Relaxed structures from a DFT study of a vacancy of O next to a vacancy of O in Al2O3 (C2/m)

They can include metastable forms and reference structures, such as a clean host or a free molecule. Learned potentials proposed many of the starting structures, and made any amorphous part.

A periodic cell (Al76O112, charge -1, net moment 1 μB), relaxed in DD-r2SCAN (33.2% exact exchange):
188
Lattice="1.3586 11.5454 -5.41 -10.3475 5.7727 -5.41 3.1359 7.2159 10.82" pbc="T T T"
Al -8.33 14.434 -9.221
Al -8.33 17.319 -9.217
O -7.954 11.553 -7.523
O -7.943 14.435 -7.525
O -7.942 17.322 -7.52
Al -5.154 12.93 -7.012
Al -5.148 15.851 -7.016
O -4.25 11.465 -6.73
O -4.229 14.397 -6.725
Al -8.256 10.108 -6.385
Al -8.255 12.992 -6.392
Al -2.402 14.418 -6.397
Al -8.251 15.88 -6.396
O -0.586 11.54 -5.769
O -6.439 12.991 -5.772
O -6.43 15.869 -5.777
O -6.429 18.756 -5.779
O -6.477 10.152 -5.734
O -2.561 10.097 -5.053
O -8.417 8.656 -5.039
O -8.433 11.566 -5.037
O -2.562 12.981 -5.047
O -8.411 14.436 -5.046
O -2.554 15.866 -5.049
Al -6.581 5.784 -4.44
Al -6.595 8.653 -4.443
Al -0.746 10.102 -4.431
Al -6.602 11.537 -4.424
Al -0.743 12.985 -4.42
Al -6.591 14.425 -4.428
Al -6.582 17.309 -4.433
Al -6.603 20.201 -4.427
O -4.749 8.649 -4.144
O 1.081 10.102 -4.099
O -4.771 11.547 -4.089
O 1.081 12.988 -4.09
O -4.766 14.429 -4.097
O -4.756 17.31 -4.109
Al -3.826 7.201 -3.824
Al -3.844 10.102 -3.82
Al -3.84 12.986 -3.805
Al -3.833 15.869 -3.81
O -6.901 4.33 -3.299
O -6.901 7.217 -3.291
O -1.05 8.657 -3.304
O -6.902 10.092 -3.285
O -1.06 11.54 -3.294
O -6.907 12.986 -3.293
O -1.051 14.43 -3.285
O -6.897 15.868 -3.298
O -6.856 18.744 -3.308
O -6.895 21.652 -3.298
O -3.443 4.317 -2.114
O -3.444 7.213 -2.122
O -3.448 10.098 -2.123
O -3.441 12.987 -2.114
O -3.442 15.873 -2.118
O -3.444 18.762 -2.123
Al -0.656 5.772 -1.597
Al -6.508 7.204 -1.603
Al -0.662 8.663 -1.607
Al -6.51 10.095 -1.596
Al -0.66 11.548 -1.598
Al -6.507 12.985 -1.6
Al -0.65 14.438 -1.581
Al -6.508 15.871 -1.601
Al -0.657 17.333 -1.605
Al -6.507 18.758 -1.609
Al -6.511 21.643 -1.605
O 0.266 4.33 -1.3
O -5.579 5.756 -1.315
O 0.265 7.221 -1.314
O -5.576 8.651 -1.317
O 0.27 10.103 -1.317
O -5.578 11.541 -1.311
O 0.271 12.986 -1.313
O -5.577 14.428 -1.316
O 0.27 15.89 -1.313
O -5.577 17.314 -1.316
O -5.579 20.203 -1.318
Al -3.755 5.767 -0.992
Al -3.754 8.658 -0.991
Al -3.75 11.548 -0.983
Al 2.089 12.999 -0.962
Al -3.747 14.433 -0.979
Al -3.749 17.316 -0.987
Al -3.755 20.204 -0.99
O -1.94 2.877 -0.361
O -1.942 5.772 -0.365
O -1.941 8.66 -0.368
O -7.79 10.106 -0.361
O -1.94 11.541 -0.364
O -7.79 12.99 -0.363
O -1.943 14.436 -0.367
O -1.937 17.324 -0.379
O -3.919 18.772 0.348
O -3.915 7.216 0.358
O -3.913 10.104 0.36
O 1.945 11.541 0.365
O -3.909 12.991 0.363
O 1.939 14.433 0.385
O -3.912 15.875 0.358
O -3.914 21.65 0.362
Al -2.1 4.325 0.991
Al -2.102 7.224 0.985
Al -2.094 10.121 0.991
Al -7.948 11.549 0.985
Al -2.08 13.015 1.014
Al -2.081 15.87 1.009
Al -2.094 18.766 0.977
O -0.278 4.33 1.32
O -0.28 7.226 1.317
O -6.124 8.664 1.304
O -0.268 10.118 1.312
O -6.121 11.55 1.311
O -0.267 13.008 1.324
O -6.117 14.433 1.313
O -0.251 15.845 1.337
O -6.12 17.318 1.309
O -0.266 18.755 1.299
O -6.123 20.206 1.308
Al 0.655 2.886 1.61
Al 0.645 5.779 1.611
Al -5.201 7.217 1.594
Al 0.654 8.672 1.602
Al -5.195 10.105 1.598
Al 0.663 11.572 1.607
Al -5.185 12.991 1.602
Al -5.184 15.877 1.603
Al 0.651 17.301 1.597
Al -5.189 18.761 1.598
Al 0.722 14.413 1.828
O -2.412 5.778 2.109
O -2.411 8.671 2.111
O -2.413 11.557 2.117
O -2.387 14.436 2.123
O -2.421 17.352 2.072
O -2.409 20.206 2.11
O 1.043 2.889 3.306
O 1.044 5.772 3.303
O 1.046 8.659 3.298
O -4.806 10.102 3.294
O 1.058 11.516 3.302
O -4.81 12.982 3.297
O -4.828 15.886 3.302
O 1.071 17.335 3.285
O 1.038 20.192 3.298
Al -2.015 8.692 3.807
Al -2.012 11.621 3.811
Al -1.872 14.678 3.83
Al -2.062 17.169 3.799
O -1.09 7.237 4.088
O -1.097 10.142 4.096
O -6.944 11.54 4.101
O -1.074 13.059 4.098
O -6.933 14.424 4.105
Al 0.736 7.216 4.425
Al 0.731 10.102 4.431
Al -5.113 11.548 4.426
Al 0.738 12.999 4.389
Al -5.08 14.431 4.421
Al 0.717 15.866 4.391
Al 0.711 18.744 4.419
Al 0.728 4.321 4.451
O -3.298 8.666 5.042
O -3.296 11.549 5.048
O 2.56 12.984 5.035
O 2.54 15.853 5.023
O 2.562 10.094 5.052
O -3.283 14.419 5.069
O 0.583 5.78 5.775
O 0.582 8.659 5.775
O 0.588 11.534 5.776
O -5.276 12.982 5.776
O 0.618 14.383 5.791
Al 2.405 8.659 6.398
Al -3.453 10.106 6.395
Al 2.399 11.539 6.395
Al 2.402 14.42 6.392
O -1.627 10.094 6.725
O -1.624 12.976 6.733
Al -0.701 8.648 7.011
Al -0.694 11.535 7.007
O 2.092 7.219 7.526
O 2.09 10.098 7.532
O 2.101 12.978 7.527
Al 2.479 7.214 9.225
Al 2.489 10.095 9.227

A periodic cell (Al76O112, charge +2), relaxed in r2SCAN:
188
Lattice="1.3651 11.64 -5.4524 -10.4439 5.82 -5.4524 3.1743 7.275 10.9047" pbc="T T T"
Al -8.385 14.551 -9.288
Al -8.411 17.462 -9.291
O -7.989 11.628 -7.584
O -7.991 14.544 -7.582
O -8.027 17.463 -7.578
Al -5.204 13.045 -7.058
Al -5.199 15.981 -7.047
O -4.296 11.55 -6.795
O -4.274 14.514 -6.766
Al -8.317 13.088 -6.45
Al -2.438 14.533 -6.453
Al -8.327 10.185 -6.441
Al -8.315 15.994 -6.448
O -6.501 10.165 -5.806
O -0.603 11.614 -5.836
O -6.49 13.081 -5.806
O -6.496 16.009 -5.805
O -6.505 18.921 -5.798
O -8.511 8.731 -5.073
O -2.577 10.135 -5.124
O -8.484 11.629 -5.085
O -2.594 13.069 -5.089
O -8.481 14.546 -5.089
O -2.587 15.993 -5.08
Al -0.717 10.185 -4.457
Al -6.648 11.639 -4.461
Al -0.762 13.089 -4.472
Al -6.669 5.824 -4.416
Al -6.722 8.727 -4.41
Al -6.653 14.547 -4.448
Al -6.658 17.46 -4.442
Al -6.659 20.374 -4.447
O -4.79 8.66 -4.276
O 1.106 10.179 -4.127
O -4.801 11.629 -4.128
O 1.072 13.084 -4.125
O -4.81 14.548 -4.103
O -4.811 17.46 -4.108
Al -3.887 10.157 -3.893
Al -3.82 7.251 -3.788
Al -3.874 13.091 -3.827
Al -3.872 16.002 -3.822
O -6.959 4.368 -3.307
O -6.985 7.277 -3.276
O -1.059 8.717 -3.337
O -6.944 10.18 -3.306
O -1.076 11.624 -3.345
O -6.966 13.088 -3.314
O -1.082 14.54 -3.31
O -6.975 16.006 -3.311
O -6.974 18.923 -3.307
O -6.965 21.833 -3.311
O -3.504 10.135 -2.181
O -3.468 18.941 -2.154
O -3.486 4.353 -2.133
O -3.457 7.264 -2.107
O -3.474 13.093 -2.103
O -3.472 15.998 -2.097
Al -0.618 11.613 -1.667
Al -0.663 5.81 -1.617
Al -6.571 7.26 -1.578
Al -0.655 8.711 -1.622
Al -6.569 10.177 -1.594
Al -6.578 13.093 -1.608
Al -0.661 14.554 -1.611
Al -6.577 16.006 -1.607
Al -6.553 18.924 -1.607
Al -6.49 21.837 -1.626
O 0.279 4.357 -1.334
O -5.628 5.805 -1.311
O 0.283 7.26 -1.335
O -5.625 8.72 -1.329
O 0.289 10.162 -1.339
O -5.63 11.64 -1.313
O 0.251 13.089 -1.301
O -5.639 14.549 -1.298
O 0.248 16.019 -1.298
O -5.626 17.458 -1.313
O -5.598 20.368 -1.325
Al -3.806 11.583 -1.064
Al -3.793 5.797 -0.981
Al -3.791 8.71 -0.99
Al 2.114 13.092 -0.989
Al -3.821 14.547 -0.966
Al -3.8 17.511 -1.05
Al -3.765 20.395 -1.01
O -1.952 11.584 -0.453
O -1.967 2.893 -0.366
O -1.959 5.807 -0.374
O -1.954 8.724 -0.374
O -7.871 10.186 -0.362
O -7.875 13.095 -0.366
O -1.946 17.511 -0.448
O -1.932 14.55 -0.257
O -3.938 10.193 0.344
O -3.93 18.911 0.349
O -3.946 7.276 0.362
O 1.945 11.652 0.373
O -3.89 13.142 0.428
O 1.936 14.556 0.378
O -3.894 15.959 0.434
O -3.929 21.837 0.357
Al -2.055 12.907 0.785
Al -2.064 16.196 0.788
Al -2.123 4.355 0.987
Al -2.111 7.265 0.983
Al -2.112 10.132 0.992
Al -8.027 11.645 0.997
Al -2.112 18.981 0.987
O -0.29 4.365 1.327
O -0.275 7.276 1.316
O -6.178 8.745 1.314
O -0.278 10.188 1.306
O -6.175 11.651 1.318
O -0.329 13.112 1.348
O -6.184 14.554 1.325
O -6.173 17.465 1.321
O -0.278 18.914 1.307
O -6.146 20.366 1.327
O -0.344 15.988 1.36
Al 0.633 2.906 1.618
Al 0.661 5.818 1.604
Al -5.244 7.285 1.596
Al 0.667 8.731 1.603
Al -5.234 10.196 1.601
Al 0.654 11.641 1.61
Al -5.246 13.101 1.624
Al 0.647 14.554 1.61
Al -5.251 16.009 1.629
Al 0.644 17.457 1.599
Al -5.213 18.909 1.613
O -2.436 5.818 2.109
O -2.434 8.725 2.129
O -2.407 11.663 2.085
O -2.414 17.461 2.067
O -2.43 20.381 2.135
O 1.034 2.911 3.328
O 1.044 5.823 3.319
O 1.059 8.754 3.313
O -4.817 10.209 3.307
O 1.047 11.674 3.313
O -4.784 13.123 3.315
O 1.04 14.59 3.32
O -4.804 15.994 3.324
O 1.015 17.419 3.311
O 1.042 20.345 3.319
Al -1.987 5.859 3.785
Al -2.018 8.779 3.835
Al -2.046 11.735 3.815
Al -2.066 17.341 3.792
O -1.084 7.315 4.117
O -1.107 10.259 4.104
O -6.96 11.667 4.117
O -1.117 13.22 4.094
O -6.988 14.553 4.123
Al 0.75 7.294 4.444
Al 0.735 10.205 4.448
Al 0.759 13.102 4.448
Al -1.779 14.817 4.425
Al 0.72 18.901 4.449
Al 0.745 4.372 4.457
Al -5.126 11.662 4.459
Al -5.148 14.552 4.465
Al 0.939 16.018 4.467
O -3.311 8.75 5.084
O 2.571 10.205 5.086
O -3.309 11.672 5.092
O 2.584 13.123 5.082
O 2.659 16.002 5.084
O -3.346 14.553 5.182
O 0.573 5.808 5.822
O 0.585 8.744 5.808
O 0.583 11.671 5.804
O -5.312 13.1 5.822
O 0.568 14.584 5.775
Al 2.412 8.735 6.449
Al 2.422 11.638 6.447
Al -3.47 10.205 6.451
Al 2.48 14.538 6.459
O -1.635 10.184 6.769
O -1.621 13.113 6.766
Al -0.701 8.729 7.059
Al -0.703 11.635 7.063
O 2.094 7.277 7.584
O 2.097 10.19 7.583
O 2.097 13.103 7.575
Al 2.513 7.282 9.288
Al 2.505 10.182 9.292

A periodic cell (Al76O112), relaxed in r2SCAN:
188
Lattice="1.3651 11.64 -5.4524 -10.4439 5.82 -5.4524 3.1743 7.275 10.9047" pbc="T T T"
Al -8.407 14.551 -9.289
Al -8.408 17.465 -9.291
O -8.013 11.638 -7.587
O -8.012 14.549 -7.582
O -8.013 17.465 -7.583
Al -5.204 13.042 -7.058
Al -5.201 15.982 -7.062
O -4.276 11.579 -6.764
O -4.274 14.516 -6.773
Al -2.432 14.532 -6.453
Al -8.318 10.185 -6.45
Al -8.327 13.093 -6.447
Al -8.327 16.009 -6.447
O -6.493 10.182 -5.811
O -0.598 11.622 -5.823
O -6.499 13.087 -5.814
O -6.496 16.002 -5.816
O -6.496 18.917 -5.816
O -8.491 8.728 -5.087
O -2.584 10.159 -5.089
O -8.49 11.637 -5.087
O -2.585 13.084 -5.085
O -8.489 14.552 -5.087
O -2.586 16 -5.085
Al -6.646 5.818 -4.459
Al -6.66 8.726 -4.462
Al -6.652 11.631 -4.461
Al -0.754 13.094 -4.458
Al -6.658 14.546 -4.456
Al -6.658 17.462 -4.456
Al -6.667 20.37 -4.454
Al -0.736 10.188 -4.45
O -4.802 8.723 -4.167
O 1.1 10.187 -4.126
O -4.809 11.638 -4.12
O 1.087 13.094 -4.131
O -4.816 14.548 -4.124
O -4.815 17.462 -4.125
Al -3.878 7.264 -3.839
Al -3.877 10.18 -3.838
Al -3.877 13.094 -3.837
Al -3.88 16.005 -3.84
O -6.96 4.354 -3.319
O -6.96 7.272 -3.317
O -1.056 8.73 -3.322
O -6.962 10.178 -3.316
O -1.07 11.637 -3.322
O -6.972 13.089 -3.321
O -1.067 14.553 -3.319
O -6.974 16.005 -3.321
O -6.972 18.916 -3.316
O -6.967 21.824 -3.312
O -3.481 4.35 -2.13
O -3.478 7.272 -2.132
O -3.475 10.181 -2.132
O -3.472 13.097 -2.129
O -3.485 16.004 -2.129
O -3.468 18.911 -2.131
Al -0.664 5.817 -1.611
Al -6.567 7.266 -1.608
Al -0.661 8.729 -1.611
Al -6.565 10.181 -1.608
Al -0.665 11.64 -1.614
Al -6.577 13.089 -1.612
Al -0.665 14.554 -1.613
Al -6.579 16.004 -1.614
Al -0.664 17.47 -1.612
Al -6.573 18.916 -1.611
Al -6.538 21.823 -1.614
O 0.275 4.363 -1.325
O -5.633 5.806 -1.319
O 0.274 7.272 -1.326
O -5.626 8.724 -1.324
O 0.274 10.186 -1.327
O -5.629 11.64 -1.32
O 0.268 13.097 -1.331
O -5.641 14.547 -1.324
O 0.261 16.011 -1.284
O -5.639 17.459 -1.323
O -5.619 20.361 -1.319
Al -3.792 5.811 -0.997
Al -3.787 8.728 -0.992
Al -3.788 11.64 -0.992
Al 2.11 13.104 -0.99
Al -3.805 14.546 -1.001
Al -3.802 17.463 -1.003
Al -3.778 20.368 -0.993
O -1.961 2.9 -0.368
O -1.96 5.817 -0.367
O -1.956 8.734 -0.366
O -7.859 10.186 -0.364
O -1.957 11.65 -0.366
O -7.869 13.096 -0.366
O -1.958 14.575 -0.362
O -1.956 17.437 -0.361
O -3.946 7.277 0.369
O -3.945 10.194 0.369
O 1.957 11.647 0.363
O -3.943 13.112 0.372
O 1.951 14.552 0.36
O -3.976 16.006 0.368
O -3.938 18.897 0.372
O -3.94 21.817 0.369
Al -2.12 4.366 0.994
Al -2.114 7.283 0.999
Al -2.11 10.202 1.002
Al -8.036 11.64 1
Al -2.1 13.111 1.005
Al -2.188 16.006 0.977
Al -2.098 18.901 1.005
O -0.28 4.37 1.325
O -0.274 7.288 1.321
O -6.181 8.731 1.326
O -0.268 10.218 1.322
O -6.184 11.641 1.324
O -0.265 13.155 1.313
O -6.193 14.546 1.321
O -6.192 17.468 1.32
O -0.265 18.852 1.315
O -6.172 20.37 1.324
Al 0.658 2.913 1.61
Al 0.66 5.828 1.61
Al -5.243 7.277 1.613
Al 0.659 8.752 1.611
Al -5.244 10.187 1.613
Al 0.662 11.692 1.607
Al -5.247 13.095 1.612
Al 0.595 14.698 1.588
Al -5.272 16.006 1.616
Al 0.594 17.309 1.589
Al -5.238 18.913 1.613
O -2.429 5.822 2.133
O -2.425 8.744 2.131
O -2.42 11.664 2.133
O -2.373 14.582 2.129
O -2.374 17.429 2.13
O -2.419 20.347 2.135
O 1.055 2.916 3.317
O 1.053 5.822 3.318
O 1.054 8.74 3.321
O -4.837 10.184 3.321
O 1.052 11.662 3.319
O -4.835 13.096 3.316
O 1.007 14.581 3.324
O -4.844 16.005 3.314
O 1.006 17.427 3.325
O 1.052 20.345 3.321
Al -2.026 8.756 3.84
Al -2.028 11.695 3.844
Al -1.962 14.701 3.865
Al -1.963 17.311 3.866
O -1.1 7.29 4.123
O -1.1 10.22 4.128
O -6.983 11.643 4.133
O -1.102 13.158 4.139
O -6.992 14.548 4.13
Al 0.73 13.108 4.448
Al 0.733 18.898 4.449
Al 0.754 4.368 4.464
Al 0.74 7.276 4.46
Al 0.74 10.197 4.451
Al -5.142 11.643 4.458
Al -5.14 14.549 4.454
Al 0.821 16.004 4.477
O -3.317 8.723 5.089
O 2.573 10.192 5.085
O -3.319 11.642 5.091
O 2.571 13.112 5.082
O -3.317 14.55 5.093
O 2.609 16.004 5.086
O 0.584 5.819 5.813
O 0.587 8.728 5.815
O 0.585 11.646 5.817
O -5.308 13.094 5.819
O 0.589 14.572 5.815
Al 2.41 8.726 6.449
Al 2.411 11.641 6.447
Al -3.472 10.172 6.455
Al 2.435 14.546 6.456
O -1.632 10.149 6.779
O -1.632 13.079 6.783
Al -0.704 8.674 7.062
Al -0.706 11.613 7.067
O 2.103 7.273 7.59
O 2.105 10.185 7.586
O 2.101 13.098 7.585
Al 2.515 7.274 9.295
Al 2.512 10.182 9.294

A periodic cell (Al76O112, charge -1, net moment 1 μB), relaxed in r2SCAN:
188
Lattice="1.3651 11.64 -5.4524 -10.4439 5.82 -5.4524 3.1743 7.275 10.9047" pbc="T T T"
Al -8.415 14.552 -9.293
Al -8.415 17.461 -9.29
O -8.031 11.647 -7.583
O -8.021 14.553 -7.585
O -8.02 17.464 -7.58
Al -5.204 13.035 -7.066
Al -5.199 15.981 -7.07
O -4.293 11.559 -6.781
O -4.273 14.515 -6.777
Al -8.334 10.191 -6.437
Al -8.334 13.098 -6.444
Al -2.43 14.537 -6.449
Al -8.33 16.01 -6.448
O -6.537 10.231 -5.78
O -0.597 11.635 -5.815
O -6.502 13.096 -5.818
O -6.493 15.999 -5.822
O -6.491 18.909 -5.824
O -8.496 8.727 -5.078
O -2.587 10.182 -5.091
O -8.51 11.659 -5.077
O -2.589 13.088 -5.085
O -8.49 14.554 -5.085
O -2.58 15.996 -5.088
Al -6.644 5.831 -4.472
Al -6.659 8.723 -4.475
Al -0.757 10.185 -4.464
Al -6.664 11.631 -4.458
Al -0.753 13.092 -4.452
Al -6.654 14.543 -4.46
Al -6.644 17.451 -4.466
Al -6.665 20.366 -4.461
O -4.795 8.72 -4.179
O 1.086 10.185 -4.132
O -4.817 11.642 -4.121
O 1.086 13.094 -4.122
O -4.812 14.547 -4.129
O -4.802 17.452 -4.141
Al -3.867 7.26 -3.854
Al -3.882 10.184 -3.85
Al -3.879 13.092 -3.836
Al -3.872 15.999 -3.84
O -6.965 4.365 -3.323
O -6.964 7.275 -3.316
O -1.062 8.728 -3.33
O -6.965 10.175 -3.31
O -1.071 11.636 -3.319
O -6.97 13.092 -3.318
O -1.063 14.549 -3.31
O -6.96 15.998 -3.323
O -6.917 18.898 -3.333
O -6.961 21.828 -3.322
O -3.476 4.353 -2.131
O -3.478 7.272 -2.14
O -3.481 10.18 -2.14
O -3.474 13.094 -2.131
O -3.475 16.003 -2.136
O -3.476 18.915 -2.14
Al -0.661 5.819 -1.611
Al -6.565 7.263 -1.614
Al -0.667 8.733 -1.619
Al -6.567 10.178 -1.608
Al -0.666 11.643 -1.61
Al -6.565 13.091 -1.612
Al -0.656 14.556 -1.592
Al -6.566 16.001 -1.613
Al -0.663 17.474 -1.617
Al -6.562 18.912 -1.621
Al -6.566 21.82 -1.616
O 0.268 4.366 -1.31
O -5.629 5.803 -1.325
O 0.267 7.28 -1.324
O -5.626 8.722 -1.327
O 0.271 10.185 -1.327
O -5.628 11.636 -1.321
O 0.272 13.093 -1.323
O -5.627 14.546 -1.325
O 0.271 16.02 -1.321
O -5.627 17.455 -1.325
O -5.627 20.369 -1.327
Al -3.789 5.814 -1.002
Al -3.788 8.729 -1
Al -3.784 11.642 -0.993
Al 2.106 13.106 -0.971
Al -3.781 14.551 -0.989
Al -3.783 17.457 -0.996
Al -3.788 20.369 -0.999
O -1.958 2.901 -0.364
O -1.96 5.819 -0.37
O -1.959 8.731 -0.372
O -7.858 10.189 -0.363
O -1.959 11.635 -0.368
O -7.859 13.096 -0.366
O -1.961 14.555 -0.371
O -1.955 17.465 -0.382
O -3.948 7.275 0.362
O -3.946 10.187 0.363
O 1.964 11.636 0.368
O -3.943 13.097 0.366
O 1.958 14.552 0.387
O -3.946 16.006 0.361
O -3.952 18.925 0.353
O -3.947 21.827 0.366
Al -2.117 4.361 1.001
Al -2.118 7.284 0.995
Al -2.111 10.205 1
Al -8.017 11.643 0.995
Al -2.099 13.121 1.023
Al -2.098 15.999 1.018
Al -2.11 18.918 0.988
O -0.279 4.366 1.33
O -0.28 7.286 1.327
O -6.176 8.735 1.314
O -0.269 10.203 1.322
O -6.174 11.644 1.322
O -0.273 13.115 1.331
O -6.17 14.552 1.323
O -0.251 15.971 1.349
O -6.174 17.461 1.318
O -0.267 18.908 1.308
O -6.176 20.371 1.318
Al 0.661 2.91 1.622
Al 0.651 5.827 1.623
Al -5.247 7.276 1.607
Al 0.66 8.744 1.614
Al -5.239 10.188 1.611
Al 0.67 11.671 1.619
Al -5.231 13.097 1.615
Al -5.231 16.008 1.614
Al 0.656 17.441 1.609
Al -5.236 18.915 1.61
Al 0.731 14.525 1.846
O -2.43 5.825 2.127
O -2.429 8.742 2.128
O -2.433 11.651 2.135
O -2.409 14.555 2.14
O -2.436 17.491 2.092
O -2.427 20.37 2.128
O 1.055 2.912 3.331
O 1.056 5.819 3.328
O 1.057 8.73 3.324
O -4.844 10.185 3.319
O 1.068 11.607 3.328
O -4.849 13.089 3.322
O -4.867 16.015 3.327
O 1.083 17.481 3.31
O 1.05 20.358 3.324
Al -2.027 8.762 3.837
Al -2.023 11.716 3.842
Al -2.067 17.305 3.831
Al -1.893 14.796 3.86
O -1.095 7.296 4.121
O -1.103 10.225 4.129
O -6.999 11.635 4.133
O -1.082 13.169 4.129
O -6.99 14.543 4.137
Al 0.749 13.113 4.411
Al 0.726 15.996 4.42
Al 0.739 4.356 4.484
Al 0.747 7.274 4.458
Al 0.74 10.185 4.466
Al -5.152 11.643 4.459
Al -5.123 14.549 4.454
Al 0.722 18.9 4.453
O -3.322 8.737 5.082
O 2.589 10.177 5.091
O -3.32 11.645 5.087
O 2.586 13.094 5.07
O -3.309 14.538 5.109
O 2.568 15.983 5.061
O 0.594 5.827 5.821
O 0.594 8.73 5.821
O 0.6 11.628 5.821
O -5.316 13.089 5.822
O 0.627 14.503 5.837
Al -3.477 10.188 6.448
Al 2.424 11.634 6.446
Al 2.428 14.54 6.442
Al 2.433 8.73 6.45
O -1.635 10.176 6.777
O -1.633 13.081 6.784
Al -0.702 8.718 7.065
Al -0.694 11.63 7.061
O 2.118 7.278 7.586
O 2.116 10.181 7.591
O 2.127 13.085 7.586
Al 2.511 7.273 9.297
Al 2.521 10.178 9.3
